Relaxed crystal structures

FeCoSi (P-3m1), relaxed in r2SCAN:
{"group": "P-3m1", "cell": {"a": 3.913, "c": 4.832}, "sites": [["Fe", "1a", 0, 0, 0], ["Fe", "1b", 0, 0, 0.5], ["Co", "2d", "1/3", "2/3", 0.6701], ["Si", "2d", "1/3", "2/3", 0.1737]]}
